Relaxed point defects in K2Zn2O3 (P21/c)

Each is one defect in a periodic cell, named by the atoms that it adds and removes. Nearby atoms may have rearranged, and its site needn't be the most stable one. Unless it was free, the lattice is the bulk crystal's, which may come from another functional.

One interstitial Ni atom (K24NiO36Zn24, charge +3, atomic moments summing to 1 μB), loosely relaxed in HSE06:
85
Lattice="0.6583 0 11.5359 8.4194 -6.1552 -5.7859 8.4194 6.1552 -5.7859" pbc="T T T"
K 14.261 -0.771 -8.201
O 12.718 2.183 -7.47
O 11.571 -1.064 -6.716
K 9.611 -3.868 -6.195
Zn 12.518 0.774 -6.248
K 9.72 2.442 -6.162
O 8.426 6.118 -5.784
Zn 9.992 -0.58 -5.612
O 13.874 -0.416 -5.412
Zn 15.977 -0.754 -5.298
Ni 12.208 -1.224 -4.728
O 11.398 0.672 -4.598
O 10.531 -1.952 -4.294
O 10.043 3.933 -4.012
Zn 11.221 -3.683 -3.474
O 12.898 -2.459 -3.485
K 8.377 -5.315 -3.365
K 8.404 0.801 -3.372
Zn 5.342 2.349 -3.375
Zn 5.418 -3.73 -3.347
K 14.213 0.853 -3.213
Zn 11.172 2.441 -3.194
O 7.2 -3.012 -2.892
O 12.923 3.048 -2.88
O 7.06 3.085 -2.809
K 5.849 -0.726 -2.508
Zn 8.806 3.853 -2.479
Zn 8.835 -2.41 -2.178
K 11.527 -0.621 -2.159
O 4.048 1.977 -1.893
O 10.154 -3.83 -1.793
O 10.028 2.16 -1.625
O 14.552 -0.846 -1.211
O 8.604 5.392 -1.215
O 2.899 -0.987 -1.136
O 8.832 -0.809 -1.128
K 7.633 1.981 -0.585
Zn 4.019 0.567 -0.51
K 6.937 -4.011 -0.426
Zn 15.767 0.708 -0.45
K 12.945 2.301 -0.366
Zn 10.003 0.695 -0.205
K 5.324 3.179 -0.147
O 5.856 0.087 -0.043
O 11.723 0.055 0.23
Zn 7.549 -0.753 0.447
K 10.405 3.937 0.42
K 10.475 -2.281 0.509
K 4.613 -2.239 0.468
Zn 1.744 -0.694 0.468
Zn 13.485 -0.642 0.513
O 8.637 -5.307 1.139
O 2.942 0.899 1.191
O 14.671 0.874 1.217
O 8.759 0.734 1.325
O 7.354 -2.322 1.613
O 7.533 3.835 1.605
O 13.297 -2.206 1.713
Zn 8.565 -3.789 2.438
K 5.732 0.906 2.364
Zn 8.623 2.336 2.49
K 11.518 0.667 2.659
O 10.305 -3.049 2.918
O 10.391 3.028 2.87
Zn 6.318 3.938 3.173
Zn 12.114 -2.534 3.296
Zn 6.242 -2.387 3.307
K 8.88 -0.911 3.292
K 3.323 -0.766 3.301
Zn 12.14 3.741 3.252
K 9.097 5.291 3.327
O 7.26 2.316 3.985
O 7.446 -3.89 4.108
O 6.11 -0.806 4.487
Zn 7.221 0.775 5.211
K 4.542 2.388 5.243
Zn 1.444 0.722 5.302
O 9.019 0.17 5.629
O 3.214 0.101 5.712
K 7.698 -2.17 6.175
Zn 4.96 -0.617 6.163
K 7.748 3.864 6.195
O 6.15 0.884 6.865
O 4.915 -2.175 7.458
K 3.036 0.7 8.205

One interstitial Ni atom (K24NiO36Zn24, charge +2, atomic moments summing to 1.9 μB), loosely relaxed in HSE06:
85
Lattice="0.6583 0 11.5359 8.4194 -6.1552 -5.7859 8.4194 6.1552 -5.7859" pbc="T T T"
K 14.253 -0.769 -8.295
O 12.625 2.26 -7.471
O 11.31 -0.82 -7.026
K 9.586 -3.827 -6.251
Zn 12.494 0.731 -6.24
K 9.668 2.28 -6.228
O 8.429 -0.022 -5.755
O 14.25 0.016 -5.834
K 12.973 -2.158 -5.477
Zn 16.006 -0.661 -5.409
Zn 10.2 -0.645 -5.345
O 11.348 0.855 -4.588
O 10.056 -2.16 -4.059
O 10.081 3.95 -4.114
K 14.247 0.784 -3.371
Zn 5.371 2.445 -3.368
K 8.318 -5.356 -3.311
Zn 5.366 -3.757 -3.328
Zn 11.022 -3.706 -3.323
K 8.423 0.854 -3.329
Zn 11.211 2.372 -3.322
O 7.109 -3.066 -2.87
O 12.972 3.047 -2.916
O 7.122 3.113 -2.915
Zn 8.825 -2.329 -2.456
K 11.809 -0.816 -2.509
Zn 8.886 3.798 -2.498
K 5.902 -0.791 -2.442
O 10.008 -3.867 -1.688
O 4.185 2.289 -1.749
O 10.029 2.256 -1.709
O 14.501 -0.947 -1.303
O 2.857 -0.847 -1.233
O 8.627 -0.783 -1.229
O 8.77 5.32 -1.233
Zn 3.891 0.693 -0.81
Zn 9.911 0.729 -0.475
Zn 15.699 0.677 -0.474
K 7.144 2.346 -0.469
K 7.05 -3.857 -0.418
K 12.866 2.307 -0.428
O 11.635 -0.013 -0.09
O 5.602 0.241 0.248
K 4.521 -2.259 0.444
K 10.42 -2.267 0.387
Zn 1.679 -0.727 0.403
Zn 7.656 -0.696 0.427
Zn 13.389 -0.692 0.361
K 10.392 3.92 0.391
O 8.729 -5.262 1.149
O 2.827 0.932 1.135
O 14.529 0.868 1.125
O 8.732 0.874 1.172
Ni 4.666 1.241 1.467
O 13.272 -2.21 1.612
O 7.435 -2.125 1.715
O 7.468 3.939 1.652
Zn 8.61 -3.742 2.409
K 11.692 0.851 2.374
Zn 8.671 2.446 2.421
O 4.641 2.675 2.607
K 6.642 0.338 2.749
O 10.365 -3.07 2.835
O 10.387 3.106 2.852
Zn 12.109 -2.342 3.232
K 3.316 -0.839 3.328
Zn 6.38 3.687 3.279
Zn 12.133 3.765 3.269
K 9.112 5.407 3.269
Zn 6.288 -2.483 3.395
K 9.337 -0.801 3.354
O 7.469 -3.983 4.039
O 7.51 2.22 4.13
O 6.203 -0.982 4.714
Zn 1.482 0.705 5.312
K 4.552 2.262 5.263
Zn 7.35 0.684 5.503
O 9.047 -6.132 5.748
O 3.253 0.033 5.71
K 7.833 -2.325 6.207
Zn 4.973 -0.7 6.227
K 7.801 3.908 6.17
O 6.112 0.865 7.003
O 4.889 -2.206 7.483
K 3.141 0.857 8.093

One interstitial Ni atom (K24NiO36Zn24, charge +1, atomic moments summing to 1 μB), relaxed in HSE06:
85
Lattice="0.6583 0 11.5359 8.4194 -6.1552 -5.7859 8.4194 6.1552 -5.7859" pbc="T T T"
K 14.328 -0.766 -8.302
O 12.726 2.268 -7.487
O 11.376 -0.806 -7.023
Zn 12.546 0.726 -6.253
K 9.572 -3.849 -6.193
K 9.597 2.229 -6.208
O 14.28 0.008 -5.842
O 8.369 -0.254 -5.622
K 13.037 -2.271 -5.398
Zn 10.317 -0.66 -5.381
Zn 16.025 -0.677 -5.392
O 11.346 0.898 -4.636
Ni 8.202 -1.699 -4.334
O 10.144 -2.174 -4.075
O 10.035 3.922 -4.129
K 8.448 -5.311 -3.383
Zn 11.253 -3.771 -3.355
K 14.168 0.734 -3.38
Zn 11.185 2.415 -3.365
Zn 5.398 -3.745 -3.312
Zn 5.378 2.414 -3.311
K 8.425 0.91 -3.241
O 7.266 -2.939 -3.097
O 12.948 3.059 -2.951
O 7.129 3.104 -2.871
K 11.749 -0.783 -2.461
K 5.84 -0.738 -2.469
Zn 8.891 3.806 -2.476
Zn 9.014 -2.381 -2.214
O 10.096 -3.908 -1.692
O 4.208 2.233 -1.692
O 10.076 2.26 -1.676
O 14.563 -0.926 -1.219
O 2.941 -0.841 -1.216
O 8.769 5.336 -1.248
O 8.791 -0.811 -1.146
Zn 15.731 0.576 -0.56
K 7.076 -3.865 -0.483
K 12.731 2.276 -0.507
Zn 4.066 0.717 -0.423
Zn 9.927 0.723 -0.406
K 7.111 2.298 -0.415
O 5.83 0.022 0
O 11.672 -0.002 -0.009
K 4.546 -2.245 0.395
Zn 1.747 -0.703 0.389
Zn 13.428 -0.67 0.42
Zn 7.586 -0.647 0.442
K 10.357 3.933 0.446
K 10.461 -2.247 0.488
O 8.75 -5.294 1.121
O 14.582 0.937 1.106
O 2.866 0.865 1.182
O 8.756 0.868 1.212
O 7.503 -2.222 1.623
O 13.304 -2.196 1.676
O 7.515 3.949 1.687
Zn 8.643 -3.794 2.386
K 11.66 0.819 2.435
K 5.819 0.816 2.45
Zn 8.648 2.382 2.466
O 4.577 3.08 2.849
O 10.371 -3.076 2.896
O 10.403 3.065 2.903
Zn 6.272 -2.402 3.133
Zn 12.134 -2.388 3.305
K 3.288 -0.796 3.291
K 9.097 -0.824 3.344
Zn 6.339 3.738 3.289
Zn 12.144 3.786 3.287
K 9.172 5.383 3.253
O 7.4 -4.097 3.88
O 7.514 2.146 4.11
O 6.124 -0.865 4.481
Zn 7.299 0.599 5.345
Zn 1.502 0.7 5.321
K 4.523 2.319 5.328
O 3.245 0.024 5.748
O 9.059 6.111 5.731
K 7.037 -2.744 5.878
Zn 4.972 -0.645 6.179
K 7.802 3.844 6.187
O 6.14 0.876 6.945
O 4.883 -2.207 7.432
K 3.242 0.829 8.221

One interstitial Ni atom (K24NiO36Zn24), relaxed in HSE06:
85
Lattice="0.6583 0 11.5359 8.4194 -6.1552 -5.7859 8.4194 6.1552 -5.7859" pbc="T T T"
K 14.25 -0.851 -8.272
O 12.762 2.3 -7.489
O 11.397 -0.736 -7.194
K 9.7 -4.086 -6.37
Zn 12.502 0.729 -6.279
K 9.59 2.351 -6.204
O 14.222 -0.021 -5.816
Zn 10.171 -0.617 -5.6
K 12.982 -2.29 -5.399
Zn 15.957 -0.734 -5.363
O 10.518 -2.265 -4.651
O 11.279 0.918 -4.707
O 10.037 3.934 -4.074
Ni 8.907 -2.639 -4.005
Zn 11.144 -3.768 -3.379
K 8.419 0.683 -3.362
Zn 11.173 2.378 -3.373
K 8.426 -5.485 -3.282
Zn 5.471 -3.768 -3.349
K 14.199 0.763 -3.332
Zn 5.353 2.346 -3.342
O 7.319 -3.074 -2.997
O 12.891 -3.055 -2.879
O 7.115 3.004 -2.912
O 12.929 3.044 -2.934
K 11.6 -0.778 -2.596
K 5.936 -0.824 -2.471
Zn 8.857 3.707 -2.471
Zn 8.956 -2.512 -1.835
O 4.181 2.21 -1.716
O 10.014 2.163 -1.738
O 10.141 -4 -1.493
O 2.915 -0.848 -1.21
O 14.603 -0.846 -1.239
O 8.736 5.219 -1.171
O 8.762 -0.838 -1.027
Zn 15.764 0.682 -0.457
K 12.952 2.275 -0.483
K 6.927 -3.917 -0.382
Zn 4.071 0.689 -0.435
Zn 9.928 0.707 -0.406
K 7.096 2.275 -0.44
O 11.706 0.037 -0.081
O 5.831 0.008 -0.024
K 4.505 -2.226 0.44
Zn 1.754 -0.716 0.444
Zn 13.435 -0.702 0.362
K 10.365 3.777 0.398
K 10.6 -2.211 0.524
Zn 7.56 -0.639 0.525
O 8.63 -5.312 1.213
O 2.939 0.774 1.23
O 8.752 0.903 1.211
O 14.591 0.852 1.172
O 13.288 -2.255 1.604
O 7.444 -2.217 1.683
O 7.43 3.916 1.691
Zn 8.59 -3.757 2.433
K 5.715 0.86 2.421
K 11.722 0.906 2.362
Zn 8.607 2.408 2.478
O 10.364 -3.089 2.844
O 10.391 3.094 2.88
Zn 6.237 -2.37 3.242
K 9.162 -0.783 3.239
Zn 12.132 -2.387 3.277
Zn 6.237 3.77 3.306
Zn 12.166 3.78 3.281
K 9.084 5.344 3.284
K 3.244 -0.822 3.366
O 7.397 -3.953 4.039
O 7.402 2.241 4.061
O 6.033 -0.803 4.476
Zn 7.267 0.699 5.274
K 4.435 2.19 5.302
Zn 1.441 0.606 5.461
O 9.03 0.021 5.653
O 9.051 6.051 5.765
O 3.177 -0.115 5.86
K 7.51 -2.243 5.984
Zn 4.959 -0.699 6.203
K 7.735 3.848 6.185
O 6.124 0.819 6.934
O 4.953 -2.246 7.446
K 3.213 0.783 8.24
